Relaxed structures: Fm-3m LaSe(100) on Pnnm PtGe2(110)

4 cells of LaSe(100) on 3 of PtGe2(110), with [01-1] along [1-10]; the film is strained by +2.5% and −1.5% in the plane and +0.0% along its normal. The learned potential PET-MAD placed the film on the substrate, for up to three pairs of terminations. DFT then relaxed up to 6 Å on each side of the interface, with the rest of the substrate held and the rest of the film rigid, and the same atoms of each slab alone.

The interface (36 Ge, 16 La, 18 Pt and 16 Se atoms), relaxed in r2SCAN+rVV10:
86
Lattice="0 8.4735 0 -8.8156 0 0 0 0 36" pbc="T T F"
Ge -8.814 5.331 6.514
Ge -5.875 5.331 6.514
Ge -2.937 5.331 6.514
Ge -7.345 1.192 7.254
Ge -4.407 1.192 7.254
Ge -1.468 1.192 7.254
Pt -7.345 3.556 7.934
Pt -4.406 3.556 7.934
Pt -1.468 3.556 7.934
Pt -5.878 7.73 7.934
Pt -2.939 7.73 7.934
Pt -0.001 7.73 7.934
Ge -7.347 5.91 8.886
Ge -4.409 5.91 8.886
Ge -1.47 5.91 8.886
Ge -5.877 2.859 9.856
Ge -2.938 2.859 9.856
Ge 0 2.859 9.856
Ge -8.814 0.401 10.181
Ge -5.876 0.401 10.181
Ge -2.937 0.401 10.181
Ge -7.346 5.796 11.353
Ge -4.408 5.796 11.353
Ge -1.469 5.796 11.353
Pt -5.877 3.914 12.138
Pt -2.938 3.914 12.138
Pt 0 3.914 12.138
Pt -7.346 8.151 12.138
Pt -4.408 8.151 12.138
Pt -1.469 8.151 12.138
Ge -7.342 2.027 12.877
Ge -4.412 2.027 12.877
Ge -1.469 2.035 12.885
Ge -5.877 7.44 14.134
Ge -2.936 7.445 14.098
Ge -0.002 7.445 14.098
Ge -5.877 4.977 14.444
Ge -2.897 4.974 14.452
Ge -0.042 4.974 14.452
Ge -7.318 1.883 15.308
Ge -4.435 1.883 15.308
Ge -1.469 1.915 15.325
Pt -8.796 0.145 16.322
Pt -2.958 0.145 16.321
Pt -7.386 4.272 16.335
Pt -4.367 4.272 16.336
Pt -5.877 0.06 16.45
Pt -1.469 4.191 16.566
Ge -1.469 6.66 17.15
Ge -7.444 6.615 17.284
Ge -4.309 6.615 17.285
Ge -8.711 2.427 17.593
Ge -3.042 2.427 17.593
Ge -5.877 2.487 17.615
La -7.995 0.278 19.645
La -3.756 0.278 19.646
La -8.125 4.579 19.662
La -3.626 4.579 19.662
Se -5.875 6.603 20.343
Se -1.467 6.742 20.281
Se -1.468 2.365 20.39
Se -5.875 2.496 20.435
Se -8.069 0.302 23.114
Se -3.681 0.302 23.113
Se -8.09 4.549 23.113
Se -3.659 4.549 23.112
La -5.875 2.436 23.348
La -1.467 2.414 23.306
La -5.875 6.654 23.3
La -1.467 6.673 23.294
La -8.078 0.311 26.299
La -3.671 0.311 26.299
Se -5.875 2.43 26.264
Se -1.468 2.43 26.264
La -8.078 4.548 26.299
La -3.671 4.548 26.299
Se -5.875 6.667 26.264
Se -1.468 6.667 26.264
La -5.876 2.432 29.16
La -1.468 2.432 29.16
La -5.876 6.669 29.16
La -1.468 6.669 29.16
Se -8.079 0.314 29.447
Se -3.671 0.314 29.447
Se -8.079 4.551 29.447
Se -3.671 4.551 29.447

The strained slab of Fm-3m LaSe(100) alone (16 La and 16 Se atoms), relaxed in r2SCAN+rVV10:
32
Lattice="0 8.4735 0 -8.8156 0 0 0 0 22.4" pbc="T T F"
Se -5.875 2.434 6.509
Se -1.468 2.434 6.509
Se -5.875 6.67 6.508
Se -1.468 6.671 6.508
La -8.079 0.315 6.835
La -3.671 0.315 6.835
La -8.079 4.553 6.835
La -3.671 4.553 6.835
Se -8.079 0.313 9.725
Se -3.671 0.313 9.725
La -5.875 2.432 9.671
La -1.467 2.432 9.67
Se -8.078 4.55 9.725
Se -3.671 4.55 9.725
La -5.875 6.668 9.67
La -1.467 6.668 9.67
La -8.078 0.311 12.724
La -3.67 0.311 12.724
Se -5.875 2.431 12.689
Se -1.467 2.431 12.689
La -8.078 4.548 12.724
La -3.67 4.548 12.724
Se -5.875 6.667 12.689
Se -1.467 6.667 12.689
La -5.875 2.433 15.585
La -1.468 2.433 15.585
La -5.875 6.67 15.585
La -1.468 6.67 15.585
Se -8.079 0.315 15.872
Se -3.671 0.315 15.872
Se -8.079 4.552 15.872
Se -3.671 4.552 15.872
